Relaxed point defects in YGaO3 (Pnma)

Each is one defect in a periodic cell, named by the atoms that it adds and removes. Nearby atoms may have rearranged, and its site needn't be the most stable one. Unless it was free, the lattice is the bulk crystal's, which may come from another functional.

F in place of one O atom (FGa16O47Y16, charge -1), loosely relaxed in r2SCAN:
80
Lattice="0 0 10.5122 -5.5355 -7.5453 5.2561 5.5355 -7.5453 5.2561" pbc="T T T"
Y -0.368 -1.9 2.7
O 1.076 -3.381 3.657
O -1.687 -3.358 4.258
O -0.206 -5.657 4.703
Ga -0.032 -3.785 5.274
Y 3.151 -5.625 5.352
Y -2.395 -5.781 5.451
O 0.162 -1.905 5.821
O -3.952 -7.306 5.975
O 1.775 -7.17 6.228
O 1.643 -4.21 6.295
O -0.862 -7.249 6.815
O 4.444 -7.192 6.819
O -1.143 -4.225 6.909
O 2.953 -9.453 7.378
O -2.587 -9.412 7.384
Y 0.383 -5.681 7.793
Ga -2.751 -11.302 7.892
Ga 2.745 -11.323 7.95
Ga 2.784 -7.538 7.869
Ga -2.671 -7.367 7.885
Y -0.382 -9.406 7.957
Y -0.379 -1.942 7.962
O 2.564 -5.662 8.429
O -4.543 -7.975 8.94
O 1.1 -7.945 8.905
O 1.099 -3.382 8.903
O 1.087 -10.898 8.966
F -3.319 -5.201 9.073
O -1.686 -10.902 9.521
O 3.833 -7.929 9.475
O -1.662 -3.292 9.457
O -1.618 -7.985 9.572
O -0.227 -13.195 9.919
O -0.226 -5.653 9.958
Y -3.179 -9.399 10.351
Y 2.401 -9.393 10.356
Ga 0.018 -7.56 10.534
Ga 5.5 -7.533 10.509
Ga -0.01 -3.78 10.489
Ga -0.002 -11.325 10.558
Y 3.147 -5.603 10.584
Y -2.325 -5.682 10.876
O 0.12 -1.932 11.036
O 0.258 -9.45 11.124
O -3.871 -7.146 11.523
O 1.676 -7.086 11.517
O 1.671 -4.157 11.544
O 1.658 -11.852 11.645
O -1.078 -11.789 12.138
O 4.418 -7.076 12.07
O -1.061 -7.153 12.178
O -1.088 -4.191 12.15
O -2.575 -9.448 12.519
O 2.98 -9.39 12.495
Y 0.436 -13.393 12.997
Ga -2.755 -11.312 13.133
Ga 2.709 -11.191 13.149
Ga 2.772 -7.524 13.099
Y 0.408 -5.644 13.083
Y -0.407 -9.387 13.25
Ga -2.816 -7.596 13.161
O -2.975 -5.682 13.698
O 2.594 -5.636 13.695
O -4.522 -7.98 14.017
O 1.087 -7.885 14.113
O 1.104 -10.675 14.188
O -1.697 -10.88 14.744
O -1.699 -7.976 14.745
O 3.833 -7.963 14.679
O -0.234 -13.168 15.166
Ga 0.023 -11.303 15.724
Y -3.182 -9.413 15.748
Y 2.423 -9.409 15.716
Ga 0.067 -7.557 15.726
Ga 5.474 -7.581 15.65
O 0.23 -9.445 16.323
O 1.668 -11.727 16.846
O -1.083 -11.694 17.366
Y 0.351 -13.194 18.293

F in place of one O atom (FGa16O47Y16, charge +1), loosely relaxed in r2SCAN:
80
Lattice="0 0 10.5122 -5.5355 -7.5453 5.2561 5.5355 -7.5453 5.2561" pbc="T T T"
Ga 2.75 -3.777 2.639
Y -0.369 -1.889 2.731
O 1.087 -3.365 3.643
O -1.678 -3.38 4.233
O -0.183 -5.678 4.677
Ga 0.02 -3.787 5.238
Y -2.386 -5.677 5.314
Y 3.137 -5.655 5.337
O 0.193 -1.886 5.792
O 1.691 -7.153 6.274
O -3.851 -7.148 6.273
O 1.693 -4.19 6.278
O -1.037 -4.217 6.832
O 4.437 -7.152 6.851
O -1.083 -7.146 6.855
O -2.57 -9.437 7.33
O 2.964 -9.428 7.361
Y 0.396 -5.681 7.784
Ga -2.633 -3.818 7.802
Ga -2.759 -7.539 7.877
Ga 2.775 -7.534 7.896
Y -0.377 -9.424 8
Y -0.349 -1.867 7.956
O -2.985 -5.626 8.446
O 2.585 -5.65 8.448
O 1.086 -10.917 8.909
O -4.451 -7.93 8.893
O 1.09 -7.941 8.904
O 1.096 -3.351 8.908
O -1.683 -10.914 9.5
O -1.686 -7.943 9.485
O 3.862 -7.935 9.492
O -1.712 -3.36 9.465
O -0.204 -5.656 9.945
O -0.189 -13.203 9.983
Y -3.148 -9.43 10.405
Y 2.399 -9.43 10.404
Ga 0.002 -11.314 10.524
Ga -0.002 -7.538 10.502
Ga -0.005 -3.775 10.497
Ga -0.007 -0.01 10.508
Y -2.405 -5.656 10.606
Y 3.125 -5.684 10.616
O 0.195 -9.429 11.056
O 0.173 -1.893 11.066
O -3.869 -7.125 11.531
O 1.669 -7.148 11.54
O 1.674 -4.186 11.53
O 1.686 -11.737 11.569
O -1.062 -11.703 12.149
O -1.086 -7.166 12.126
O 4.441 -7.141 12.108
O -1.11 -4.186 12.095
O 2.966 -9.465 12.573
O -2.599 -9.425 12.575
Y 0.361 -13.255 13.01
Y 0.363 -5.655 13.028
Ga -2.761 -11.317 13.144
Ga 2.755 -7.568 13.14
Ga -2.792 -7.539 13.133
Y -0.434 -9.37 13.19
O -2.972 -5.654 13.672
O 2.555 -5.676 13.698
F 1.087 -10.882 14.145
O 1.097 -8.018 14.173
O -4.456 -7.938 14.162
O -1.637 -10.861 14.739
O 3.864 -7.955 14.729
O -1.691 -7.944 14.739
O -0.192 -13.153 15.19
Y -3.15 -9.425 15.682
Y 2.44 -9.396 15.733
Ga 0.004 -15.072 15.761
Ga 0.004 -7.559 15.76
Ga -0.087 -11.319 15.877
O 0.215 -9.456 16.322
O 1.659 -11.699 16.75
O -1.122 -11.755 17.418
Y 0.356 -13.221 18.333
Ga 2.758 -11.318 18.392

F in place of one O atom (FGa16O47Y16, charge +1), relaxed in HSE06:
80
Lattice="0 0 10.5122 -5.5355 -7.5453 5.2561 5.5355 -7.5453 5.2561" pbc="T T T"
Ga 2.752 -3.777 2.638
Y -0.372 -1.887 2.73
O 1.086 -3.355 3.644
O -1.681 -3.371 4.23
O -0.195 -5.677 4.668
Ga 0.018 -3.785 5.237
Y -2.388 -5.681 5.31
Y 3.136 -5.654 5.338
O 0.204 -1.887 5.803
O -3.849 -7.139 6.276
O 1.692 -7.147 6.276
O 1.692 -4.198 6.281
O 4.44 -7.142 6.85
O -1.036 -4.228 6.829
O -1.082 -7.138 6.853
O -2.562 -9.437 7.322
O 2.974 -9.43 7.35
Y 0.399 -5.686 7.785
Ga -2.625 -3.82 7.796
Ga -2.76 -7.54 7.877
Ga 2.776 -7.537 7.894
Y -0.381 -9.423 8.001
Y -0.35 -1.863 7.958
O 2.575 -5.652 8.456
O -2.99 -5.624 8.451
O 1.084 -10.907 8.91
O 1.088 -7.951 8.906
O -4.455 -7.938 8.896
O 1.092 -3.341 8.91
O -1.686 -10.905 9.498
O -1.687 -7.952 9.482
O 3.858 -7.945 9.492
O -1.713 -3.353 9.46
O -0.211 -5.656 9.938
O -0.199 -13.203 9.974
Y -3.148 -9.428 10.407
Y 2.398 -9.433 10.406
Ga 0.001 -11.315 10.524
Ga -0.001 -7.538 10.502
Ga -0.003 -3.774 10.498
Ga -0.007 -0.009 10.509
Y -2.405 -5.652 10.603
Y 3.125 -5.689 10.615
O 0.203 -9.43 11.064
O 0.185 -1.891 11.075
O -3.867 -7.117 11.532
O 1.672 -7.144 11.545
O 1.677 -4.197 11.532
O 1.693 -11.747 11.567
O -1.06 -11.711 12.149
O -1.081 -7.158 12.124
O 4.445 -7.133 12.108
O -1.108 -4.195 12.094
O 2.981 -9.463 12.563
O -2.593 -9.424 12.569
Y 0.366 -13.253 13.014
Y 0.368 -5.654 13.027
Ga -2.763 -11.319 13.145
Ga 2.756 -7.566 13.144
Ga -2.791 -7.537 13.13
Y -0.439 -9.369 13.19
O -2.982 -5.654 13.678
O 2.546 -5.675 13.708
F 1.077 -10.867 14.139
O 1.095 -8.026 14.175
O -4.456 -7.942 14.163
O -1.643 -10.854 14.741
O -1.694 -7.95 14.736
O 3.861 -7.963 14.731
O -0.203 -13.152 15.186
Y -3.15 -9.425 15.683
Y 2.436 -9.401 15.731
Ga 0.003 -15.073 15.762
Ga 0.004 -7.558 15.759
Ga -0.091 -11.317 15.88
O 0.221 -9.455 16.332
O 1.66 -11.707 16.75
O -1.118 -11.764 17.416
Y 0.359 -13.221 18.333
Ga 2.758 -11.318 18.391

F in place of one O atom (FGa16O47Y16, charge -1), relaxed in HSE06:
80
Lattice="0 0 10.5122 -5.5355 -7.5453 5.2561 5.5355 -7.5453 5.2561" pbc="T T T"
Ga -2.728 -3.787 2.658
Y -0.367 -1.893 2.727
O 1.101 -3.352 3.662
O -1.66 -3.362 4.231
O -0.196 -5.664 4.661
Ga 0.024 -3.783 5.24
Ga 0.025 -7.499 5.279
Ga 5.521 -7.525 5.264
Y -2.391 -5.706 5.34
Y 3.152 -5.646 5.328
O 0.245 -1.898 5.827
O -3.87 -7.13 6.31
O 1.708 -7.059 6.296
O 1.701 -4.195 6.269
O -1.026 -4.261 6.805
O -1.134 -7.058 6.881
O 4.454 -7.111 6.862
O 2.987 -9.424 7.325
O -2.576 -9.418 7.363
Ga -2.574 -3.795 7.75
Y 0.397 -5.685 7.832
Ga -2.758 -11.322 7.889
Ga -2.773 -7.517 7.906
Ga 2.776 -7.545 7.886
Ga 2.698 -3.767 7.881
Y -0.381 -9.435 7.997
Y -0.322 -1.826 7.99
O 2.566 -5.683 8.464
O -3.015 -5.594 8.479
O 1.083 -10.896 8.928
O -4.432 -7.978 8.918
O 1.068 -7.954 8.913
O 0.962 -3.421 8.852
O -1.682 -10.922 9.516
O 3.85 -8.043 9.462
O -1.685 -7.943 9.502
O -1.713 -3.355 9.473
O -0.205 -13.2 9.935
O -0.221 -5.671 9.975
Y -3.135 -9.426 10.397
Y 2.376 -9.44 10.384
Ga 0.021 -11.321 10.544
Ga -0.006 -7.556 10.537
Ga 5.497 -7.592 10.538
Ga -0.029 -3.769 10.502
Y -2.41 -5.647 10.63
Y 3.137 -5.613 10.616
O 0.19 -9.427 11.115
O 0.177 -1.88 11.073
O 1.732 -11.758 11.495
O 1.686 -7.121 11.532
O -3.866 -7.112 11.563
O 1.652 -4.173 11.558
O -1.094 -7.134 12.137
O -1.054 -4.188 12.128
O -1.05 -11.701 12.173
O 4.467 -7.089 12.163
O 3.193 -9.392 12.4
O -2.613 -9.416 12.556
Y 0.4 -5.679 13.03
Y 0.347 -13.221 13.101
Ga 2.786 -7.578 13.122
Ga -2.79 -7.535 13.151
Y -0.473 -9.42 13.284
F 1.47 -10.413 13.65
O -2.966 -5.678 13.74
O 2.573 -5.659 13.696
O 1.077 -7.937 14.148
O -4.428 -7.964 14.216
O -1.97 -10.918 14.758
O -1.687 -7.975 14.758
O 3.828 -7.977 14.761
O -0.28 -13.361 15.204
Ga -0.012 -11.288 15.624
Y 2.347 -9.452 15.722
Y -3.172 -9.41 15.739
O 0.233 -9.24 16.476
O 1.765 -11.745 16.89
O -1.095 -11.69 17.353
Y 0.387 -13.131 18.26

F in place of one O atom (FGa16O47Y16, atomic moments summing to 0.8 μB), loosely relaxed in HSE06:
80
Lattice="0 0 10.5122 -5.5355 -7.5453 5.2561 5.5355 -7.5453 5.2561" pbc="T T T"
Ga -2.752 -3.785 2.641
Ga 2.758 -3.778 2.638
Y -0.375 -1.883 2.721
O 1.089 -3.354 3.646
O -1.662 -3.365 4.219
O -0.186 -5.681 4.66
Ga 0.02 -3.788 5.233
Ga 0.016 -7.538 5.275
Y -2.381 -5.71 5.321
Y 3.14 -5.645 5.339
O 0.211 -1.889 5.803
O -3.863 -7.143 6.28
O 1.698 -7.093 6.29
O 1.693 -4.185 6.273
O -1.025 -4.231 6.82
O -1.112 -7.079 6.869
O 4.451 -7.125 6.856
O -2.57 -9.43 7.336
O 2.982 -9.424 7.338
Y 0.403 -5.676 7.806
Ga -2.617 -3.813 7.758
Ga -2.767 -7.533 7.882
Ga 2.776 -7.537 7.885
Ga 2.739 -3.77 7.883
Y -0.394 -9.418 8.044
Y -0.358 -1.853 7.96
O -2.991 -5.627 8.448
O 2.571 -5.659 8.459
O 1.082 -10.899 8.911
O -4.441 -7.965 8.901
O 1.082 -7.947 8.915
O 1.029 -3.368 8.886
O -1.69 -10.915 9.508
O 3.848 -7.977 9.482
O -1.684 -7.946 9.496
O -1.728 -3.37 9.464
O -0.211 -13.21 9.944
O -0.217 -5.662 9.957
Y -3.148 -9.425 10.4
Y 2.397 -9.443 10.394
Ga 0.017 -11.33 10.523
Ga 0.004 -7.541 10.523
Ga 5.525 -7.544 10.506
Ga -0.016 -3.771 10.498
Y -2.412 -5.653 10.604
Y 3.137 -5.666 10.609
O 0.204 -9.433 11.074
O 0.182 -1.89 11.072
O 1.733 -11.765 11.473
O -3.864 -7.118 11.541
O 1.676 -7.132 11.549
O 1.678 -4.186 11.533
O -1.059 -11.718 12.142
O -1.078 -7.152 12.137
O 4.453 -7.122 12.128
O -1.072 -4.192 12.109
O 3.035 -9.443 12.512
O -2.607 -9.419 12.554
Y 0.369 -13.238 13.037
Y 0.384 -5.656 13.023
Ga 2.764 -7.574 13.145
Ga -2.791 -7.541 13.139
Y -0.465 -9.381 13.208
O -2.966 -5.677 13.712
O 2.548 -5.677 13.711
F 1.186 -10.842 13.787
O -4.452 -7.96 14.173
O 1.098 -8.049 14.183
O -1.78 -10.874 14.726
O -1.688 -7.968 14.748
O 3.845 -7.982 14.747
O -0.227 -13.236 15.182
Y -3.164 -9.423 15.701
Y 2.396 -9.441 15.734
Ga 5.517 -7.549 15.763
Ga -0.08 -11.266 15.85
O 0.222 -9.327 16.465
O 1.725 -11.733 16.836
O -1.117 -11.75 17.408
Y 0.386 -13.196 18.301

One O vacancy (Ga16O47Y16, charge -2), loosely relaxed in r2SCAN:
79
Lattice="0 0 10.5122 -5.5355 -7.5453 5.2561 5.5355 -7.5453 5.2561" pbc="T T T"
Y -0.37 -1.895 2.718
O 1.105 -3.359 3.666
O -1.65 -3.363 4.222
O -0.162 -5.674 4.678
Ga 0.019 -7.532 5.28
Y 3.15 -5.657 5.348
Ga 0.017 -3.77 5.263
Y -2.353 -5.644 5.425
O 0.229 -1.873 5.827
O -3.868 -7.148 6.255
O 1.694 -7.059 6.289
O 1.717 -4.159 6.261
O 4.444 -7.141 6.83
O -1.048 -4.158 6.829
O -1.121 -7.065 6.879
O -2.583 -9.425 7.347
O 2.976 -9.431 7.351
Y 0.343 -5.616 7.813
Ga -2.771 -7.555 7.89
Ga 2.754 -7.539 7.874
Ga 2.729 -3.77 7.874
Y -0.389 -9.43 8.036
Y -0.419 -1.969 7.984
O -2.993 -5.714 8.426
O 2.562 -5.676 8.432
O 1.076 -10.922 8.862
O -4.449 -7.992 8.906
O 1.091 -7.959 8.926
O 1.024 -3.42 8.88
O -1.689 -10.933 9.519
O -1.671 -7.966 9.507
O 3.864 -7.977 9.467
O -1.657 -3.372 9.559
O -0.234 -13.23 9.892
O -0.195 -5.673 9.973
Y 2.386 -9.447 10.332
Y -3.136 -9.421 10.432
Ga 0.007 -11.343 10.491
Ga 5.522 -7.558 10.528
Y -2.392 -5.645 10.543
Ga -0.012 -3.768 10.53
Ga -0.008 -0.011 10.459
Ga 0.008 -7.554 10.554
Y 3.169 -5.6 10.59
O 0.213 -9.44 11.078
O 0.205 -1.879 11.083
O 1.671 -11.766 11.359
O -3.838 -7.123 11.536
O 1.664 -7.069 11.545
O 1.668 -4.168 11.558
O -1.1 -7.096 12.118
O 4.455 -7.038 12.105
O -1.038 -11.736 12.16
O -1.04 -4.168 12.17
O 3.088 -9.304 12.381
O -2.535 -9.434 12.563
Y 0.389 -13.282 13.035
Y 0.381 -5.668 13.034
Ga 2.789 -7.542 13.109
Ga 2.386 -11.082 13.176
Ga -2.737 -7.552 13.153
Ga -2.727 -3.814 13.158
Y -0.354 -9.56 13.301
O 2.563 -5.668 13.715
O -2.948 -5.689 13.769
O -4.431 -8.021 14.15
O 1.12 -8.05 14.177
O 3.85 -8.008 14.724
O -1.904 -10.963 14.762
O -1.641 -8.013 14.758
O -0.196 -13.269 15.179
Ga 0.051 -11.235 15.622
Y 2.36 -9.481 15.715
Y -3.161 -9.421 15.69
O 0.243 -9.248 16.55
O 1.766 -11.76 16.842
O -1.085 -11.689 17.355
Y 0.411 -13.152 18.243
Ga -2.753 -11.325 18.4

One O vacancy (Ga16O47Y16, charge -1, atomic moments summing to 0.9 μB), loosely relaxed in r2SCAN:
79
Lattice="0 0 10.5122 -5.5355 -7.5453 5.2561 5.5355 -7.5453 5.2561" pbc="T T T"
Y -0.377 -1.9 2.708
O 1.081 -3.381 3.648
O -1.681 -3.368 4.228
O -0.185 -5.659 4.692
Ga 0.008 -7.544 5.255
Y 3.146 -5.66 5.344
Ga 0.009 -3.775 5.255
Y -2.383 -5.66 5.36
O 0.182 -1.899 5.847
O -3.88 -7.13 6.205
O 1.702 -7.135 6.273
O 1.702 -4.185 6.273
O -1.041 -7.138 6.854
O 4.46 -7.13 6.864
O -1.04 -4.181 6.854
O 2.973 -9.436 7.302
O -2.59 -9.405 7.363
Y 0.405 -5.66 7.781
Ga -2.767 -11.31 7.881
Ga 2.776 -7.559 7.887
Y -0.4 -9.386 7.996
Ga -2.77 -7.389 7.976
Ga -2.769 -3.929 7.975
Y -0.398 -1.933 7.996
O 2.587 -5.659 8.439
O 1.073 -10.898 8.868
O 1.097 -7.942 8.905
O 1.097 -3.377 8.906
O -4.514 -8.034 8.956
O -1.685 -10.912 9.489
O 3.827 -7.966 9.505
O -1.624 -8.014 9.556
O -1.624 -3.305 9.556
O -0.226 -13.205 9.916
O -0.222 -5.659 9.932
Y -3.161 -9.432 10.394
Ga -0.005 -11.32 10.484
Y 2.402 -9.473 10.461
Ga 5.516 -7.564 10.516
Ga 0.014 -7.546 10.525
Y -2.423 -5.659 10.518
Ga 0.015 -3.773 10.526
Y 3.152 -5.659 10.596
O 0.219 -9.438 11.078
O 0.219 -1.881 11.078
O 1.656 -11.735 11.46
O -3.852 -7.12 11.52
O 1.678 -7.127 11.538
O 1.679 -4.192 11.54
O -1.076 -11.734 12.12
O -1.083 -7.124 12.126
O 4.433 -7.125 12.101
O -1.084 -4.195 12.127
O 2.946 -9.459 12.618
O -2.563 -9.428 12.557
Y 0.418 -13.204 13.018
Ga -2.76 -11.305 13.143
Ga 2.768 -7.554 13.136
Ga -2.774 -7.544 13.126
Y 0.374 -5.659 13.053
Y -0.378 -9.42 13.22
O -2.973 -5.659 13.712
O 2.573 -5.66 13.698
O -4.463 -7.965 14.125
O 1.021 -10.831 14.213
O 1.081 -7.938 14.16
O -1.681 -7.951 14.739
O 3.85 -7.952 14.744
O -1.71 -10.898 14.761
O -0.172 -13.205 15.183
Y -3.134 -9.391 15.718
Y 2.375 -9.432 15.651
Ga 5.53 -7.545 15.741
Ga -0.022 -11.3 15.772
O 0.182 -9.419 16.359
O 1.682 -11.742 16.777
O -1.103 -11.739 17.359
Y 0.379 -13.205 18.284
Ga 2.762 -11.321 18.384

One O vacancy (Ga40O119Y40), loosely relaxed in r2SCAN:
199
Lattice="5.5355 7.5453 -10.5122 5.5355 -7.5453 -10.5122 -11.0711 7.5453 -5.2561" pbc="T T T"
O 2.966 5.656 -24.215
Y -0.38 5.645 -23.564
O 1.088 4.182 -22.628
O 1.088 7.117 -22.637
O -1.676 7.123 -22.056
O 3.856 4.183 -22.045
Y 2.396 5.657 -21.115
Ga -0.001 3.771 -21.022
Ga 5.535 3.774 -21.021
Ga 0.001 7.535 -21.026
Y 8.668 1.881 -20.935
Y -2.363 9.466 -20.932
O 0.194 5.656 -20.461
O 7.209 0.411 -20.002
O 1.674 3.362 -19.996
O 7.214 3.36 -20.006
O 1.675 7.958 -20
O 9.969 0.394 -19.434
O -1.092 3.359 -19.416
O 4.443 3.362 -19.416
O -1.088 7.962 -19.424
O -2.574 5.66 -18.953
O 2.956 5.661 -18.952
Y 0.366 1.889 -18.478
Y 5.907 1.888 -18.487
Y 0.359 9.47 -18.523
Ga 2.767 0.015 -18.378
Ga 8.296 -0.004 -18.394
Ga -2.769 3.773 -18.388
Ga 2.761 3.777 -18.389
Ga -2.766 7.55 -18.404
Ga 2.759 7.548 -18.39
Ga -2.746 11.319 -18.414
Y -0.374 5.659 -18.297
O -2.967 1.889 -17.822
O 2.567 1.894 -17.826
O 8.11 1.885 -17.841
O -2.954 9.436 -17.848
O 1.083 -0.407 -17.374
O 6.623 -0.408 -17.371
O -4.448 4.191 -17.362
O 1.08 4.184 -17.366
O 6.616 4.187 -17.383
O -4.446 7.137 -17.373
O 1.091 7.124 -17.368
O -4.443 11.726 -17.38
O 3.858 -0.401 -16.779
O -1.689 4.187 -16.78
O 3.852 4.189 -16.787
O -1.683 7.134 -16.793
O -0.205 1.891 -16.315
O 5.336 1.891 -16.325
O -0.194 9.432 -16.339
Y 2.394 -1.879 -15.862
Y 7.932 -1.886 -15.86
Y -3.147 5.668 -15.858
Y 2.387 5.661 -15.862
Ga -0.007 -0.001 -15.769
Ga 5.539 0.009 -15.761
Ga -0.014 3.777 -15.755
Ga 5.534 3.776 -15.772
Ga -0.002 7.549 -15.773
Y -2.4 1.9 -15.653
Y 3.138 1.89 -15.665
Y -2.394 9.431 -15.681
O 0.196 -1.886 -15.206
O 5.735 -1.882 -15.205
O -5.35 5.665 -15.205
O 0.185 5.661 -15.203
O 5.733 5.662 -15.214
O -5.339 13.201 -15.215
O 7.222 0.424 -14.753
O 7.216 3.372 -14.753
O 7.213 -4.186 -14.736
O -3.862 0.409 -14.747
O 1.673 0.414 -14.746
O -3.886 3.364 -14.719
O 1.668 3.364 -14.74
O -3.864 7.964 -14.744
O 1.675 7.958 -14.746
O -3.858 10.905 -14.746
O -1.098 0.418 -14.158
O 4.448 0.419 -14.156
O 4.445 3.365 -14.163
O -1.098 7.957 -14.166
O -1.092 10.901 -14.163
O -1.118 3.374 -14.142
O 2.962 -1.884 -13.697
O -2.601 5.662 -13.684
O 2.962 5.658 -13.701
Y -5.178 1.835 -13.257
Y 0.36 1.895 -13.236
Y 5.917 1.894 -13.237
Y -5.168 9.442 -13.239
Y 0.369 9.426 -13.234
Ga 2.766 -3.773 -13.142
Ga -2.768 -0.007 -13.137
Ga 2.763 0.004 -13.143
Ga -2.843 3.79 -13.081
Ga 2.761 3.776 -13.139
Y -5.937 5.662 -13.05
Y 5.164 5.655 -13.052
Ga -2.776 7.549 -13.135
Ga 2.763 7.542 -13.143
Ga -2.768 11.317 -13.139
Y -0.372 -1.886 -13.045
Y 5.161 -1.882 -13.045
Y -0.392 5.651 -13.044
O -2.986 1.885 -12.566
O 2.563 1.89 -12.583
O -2.972 9.43 -12.573
O 1.088 -3.359 -12.117
O 1.087 -0.41 -12.117
O 1.08 4.187 -12.113
O -4.44 7.094 -12.113
O 1.084 7.129 -12.118
O -7.228 4.196 -11.565
O 3.853 -3.362 -11.531
O -1.679 -0.414 -11.533
O 3.853 -0.408 -11.534
O -1.691 4.196 -11.514
O 3.852 4.185 -11.535
O -7.213 7.129 -11.545
O -1.676 7.144 -11.534
O 3.854 7.13 -11.54
O -7.215 11.725 -11.533
O 5.335 -5.661 -11.065
O -5.721 1.865 -11.09
O -0.201 1.89 -11.07
O 5.337 1.889 -11.074
O -5.729 9.427 -11.075
O -0.193 9.435 -11.07
Ga -5.416 3.799 -10.683
Y 2.387 -1.882 -10.617
Y 2.389 5.661 -10.607
Ga 5.527 -3.769 -10.508
Ga -0.003 0.002 -10.511
Ga 5.532 0.005 -10.515
Ga 0.001 3.773 -10.502
Ga 5.536 3.773 -10.517
Y -3.112 5.697 -10.548
Ga -5.532 7.549 -10.512
Ga 0 7.55 -10.51
Ga 5.532 7.535 -10.526
Y -2.395 1.886 -10.41
Y 3.137 1.889 -10.423
Y -7.931 9.435 -10.414
Y -2.391 9.443 -10.412
O 0.192 -1.885 -9.951
O -5.325 5.691 -9.949
O 0.186 5.663 -9.946
O 1.674 0.419 -9.492
O -3.83 3.37 -9.481
O 1.678 3.361 -9.488
O -3.847 7.966 -9.486
O -6.606 3.391 -8.958
O 4.456 -4.177 -8.893
O -1.093 0.415 -8.905
O 4.447 0.41 -8.903
O -1.079 3.365 -8.893
O 4.444 3.362 -8.909
O -6.628 7.971 -8.909
O -1.093 7.962 -8.902
O 2.96 -1.878 -8.459
O -8.107 5.668 -8.44
O -2.569 5.667 -8.404
O 2.954 5.655 -8.444
Y 0.371 1.884 -7.972
Ga 2.759 -3.772 -7.894
Ga 2.759 0.004 -7.887
Ga -2.758 3.769 -7.868
Ga 2.764 3.772 -7.882
Ga -8.298 7.551 -7.878
Y -0.381 -1.88 -7.79
Y -5.902 5.645 -7.815
Y -0.368 5.663 -7.777
O -2.969 1.885 -7.32
O 2.571 1.887 -7.323
O 1.088 -0.41 -6.861
O -4.442 4.188 -6.857
O 1.091 4.185 -6.854
O -9.984 7.133 -6.866
O -1.68 -0.41 -6.275
O -7.209 4.181 -6.286
O -1.675 4.184 -6.265
O -7.213 7.133 -6.277
O -0.195 1.888 -5.811
Y -8.672 5.656 -5.358
Y 2.402 -1.89 -5.346
Ga -0.001 0.003 -5.253
Ga -5.536 3.771 -5.258
Y -2.395 1.885 -5.158
Ga 0.002 3.773 -5.248
O 1.679 0.417 -4.231
O -3.859 3.359 -4.232
O -1.092 0.413 -3.649
O -1.087 3.363 -3.642
Y 0.373 1.884 -2.718
O -2.966 1.885 -2.069
